Relaxed structures from a DFT study of these cases:
- the etch step (*Si)2(*SiH)GeH + F2(g) → (*Si)(*SiH)GeHF + *SiF (F2 breaking the Ge-Si back bond) on Si0.5Ge0.5(100)-(2×1), with one H on each dimer atom
- the etch step F2(g) → F (on a further Si) + F (on its neighbour Si), with the surface's Si-Si and Ge-Si parted (the first reaction of F2 near the Ge-Si back bond of (*Si)2(*SiH)GeH) on Si0.5Ge0.5(100)-(2×1), with one H on each dimer atom

They can include metastable forms and reference structures, such as a clean host or a free molecule. Learned potentials proposed many of the starting structures, and made any amorphous part.

A slab (F2Ge28H24Si28), relaxed in r2SCAN+rVV10 with the first 32 atoms held:
82
Lattice="11.0667 0 0 0 11.0667 0 0 0 25" pbc="T T F"
H 3.598 0.842 6.015
H 9.121 0.841 6.005
H 4.704 1.916 6.021
H 10.257 1.954 6.036
H 0.807 3.582 6.037
H 6.372 3.599 6.016
H 1.93 4.685 6.029
H 7.483 4.721 6.046
H 9.133 6.326 6.044
H 3.584 6.371 6
H 4.724 7.489 6.036
H 10.237 7.505 6.044
H 0.831 9.102 6.049
H 6.342 9.119 6.042
H 1.928 10.234 6.016
H 7.467 10.225 6.018
Ge 2.767 0 6.959
Ge 8.3 0 6.959
Si 0 2.767 6.959
Ge 5.533 2.767 6.959
Ge 2.767 5.533 6.959
Si 8.3 5.533 6.959
Si 0 8.3 6.959
Si 5.533 8.3 6.959
Si 1.383 1.383 8.343
Ge 6.917 1.383 8.343
Si 4.15 4.15 8.343
Ge 9.683 4.15 8.343
Si 1.383 6.917 8.343
Si 6.917 6.917 8.343
Ge 4.15 9.683 8.343
Ge 9.683 9.683 8.343
Si 2.725 2.808 9.671
Si 0.048 5.521 9.708
Ge 5.549 5.521 9.707
Ge 2.71 8.3 9.72
Si 8.263 8.306 9.69
Si 5.567 11.042 9.714
Ge 11.058 0.046 9.772
Ge 8.34 2.728 9.809
Ge 4.137 1.389 10.963
Ge 9.681 6.927 11.002
Si 1.355 4.122 11.129
Si 6.956 4.179 11.079
Ge 4.107 6.899 11.117
Si 1.373 9.703 11.086
Ge 6.919 9.658 11.184
Si 9.708 1.363 11.279
Si 2.775 0.017 12.332
Ge 5.57 2.757 12.354
Si 8.294 5.595 12.384
Ge 11.056 8.312 12.441
Si 5.418 8.298 12.508
Si 0.02 2.784 12.592
Ge 2.764 5.471 12.57
Ge 8.363 10.99 12.74
Si 6.78 6.823 13.719
Si 1.51 1.349 13.793
Si 4.098 9.801 13.791
Ge 4.252 4.065 13.913
Ge 9.633 4.285 13.888
Ge 1.389 6.969 13.915
Ge 6.857 1.448 13.954
Si 9.886 9.597 14.086
F 7.536 7.959 14.601
Si 5.015 0.459 15.099
Ge 3.295 2.195 15.132
Si 6.037 5.083 15.118
Ge 2.336 8.896 15.109
Si 0.638 10.672 15.065
Ge 7.771 3.357 15.184
Si 10.804 5.885 15.235
Ge 9.8 7.972 15.942
H 0.321 5.231 16.443
H 0.332 0.015 16.467
H 5.339 0.017 16.485
H 5.655 5.54 16.483
H 2.759 8.554 16.545
H 2.854 2.549 16.559
H 8.171 3.022 16.629
F 8.397 7.76 16.972
H 10.806 8.518 16.986

A slab (F2Ge28H24Si28), relaxed in r2SCAN+rVV10 with the first 32 atoms held:
82
Lattice="11.0667 0 0 0 11.0667 0 0 0 25" pbc="T T F"
H 3.598 0.842 6.015
H 9.121 0.841 6.005
H 4.704 1.916 6.021
H 10.257 1.954 6.036
H 0.807 3.582 6.037
H 6.372 3.599 6.016
H 1.93 4.685 6.029
H 7.483 4.721 6.046
H 9.133 6.326 6.044
H 3.584 6.371 6
H 4.724 7.489 6.036
H 10.237 7.505 6.044
H 0.831 9.102 6.049
H 6.342 9.119 6.042
H 1.928 10.234 6.016
H 7.467 10.225 6.018
Ge 2.767 0 6.959
Ge 8.3 0 6.959
Si 0 2.767 6.959
Ge 5.533 2.767 6.959
Ge 2.767 5.533 6.959
Si 8.3 5.533 6.959
Si 0 8.3 6.959
Si 5.533 8.3 6.959
Si 1.383 1.383 8.343
Ge 6.917 1.383 8.343
Si 4.15 4.15 8.343
Ge 9.683 4.15 8.343
Si 1.383 6.917 8.343
Si 6.917 6.917 8.343
Ge 4.15 9.683 8.343
Ge 9.683 9.683 8.343
Ge 0.01 0.029 9.747
Si 2.723 2.807 9.671
Si 0.041 5.515 9.706
Ge 5.534 5.54 9.733
Si 8.258 8.296 9.691
Si 5.553 11.028 9.713
Ge 8.312 2.785 9.763
Ge 2.763 8.271 9.766
Ge 4.108 1.36 10.962
Ge 9.634 6.878 11.004
Si 9.736 1.458 11.125
Si 1.372 4.141 11.127
Si 6.93 4.183 11.091
Si 1.369 9.671 11.083
Ge 6.916 9.653 11.183
Ge 4.205 6.931 11.27
Ge 5.504 2.765 12.335
Si 2.781 11.02 12.347
Si 8.291 5.533 12.437
Ge 10.98 8.308 12.405
Ge 8.346 0.117 12.492
Si 0.057 2.733 12.537
Ge 2.71 5.516 12.618
Si 5.61 8.286 12.745
Si 1.477 1.268 13.789
Ge 9.65 4.137 13.846
Si 9.795 9.842 13.784
Ge 6.802 1.416 13.878
Ge 4.162 4.028 13.907
Si 4.076 9.745 13.86
Si 7.015 6.745 14.024
Ge 1.24 6.986 13.958
F 8.652 9.149 14.699
Si 4.993 0.439 15.101
Ge 3.247 2.148 15.131
Ge 7.752 3.247 15.144
Si 5.978 4.946 15.101
Ge 2.235 8.879 15.146
Si 0.516 10.628 15.076
Si 10.705 5.763 15.233
Ge 8.631 6.796 15.917
H 0.122 0.006 16.442
H 0.252 5.134 16.44
H 5.377 0.054 16.489
H 5.614 5.307 16.501
H 2.808 2.505 16.558
H 8.151 2.886 16.583
H 2.621 8.549 16.595
H 8.031 5.807 16.946
F 8.886 8.166 16.981
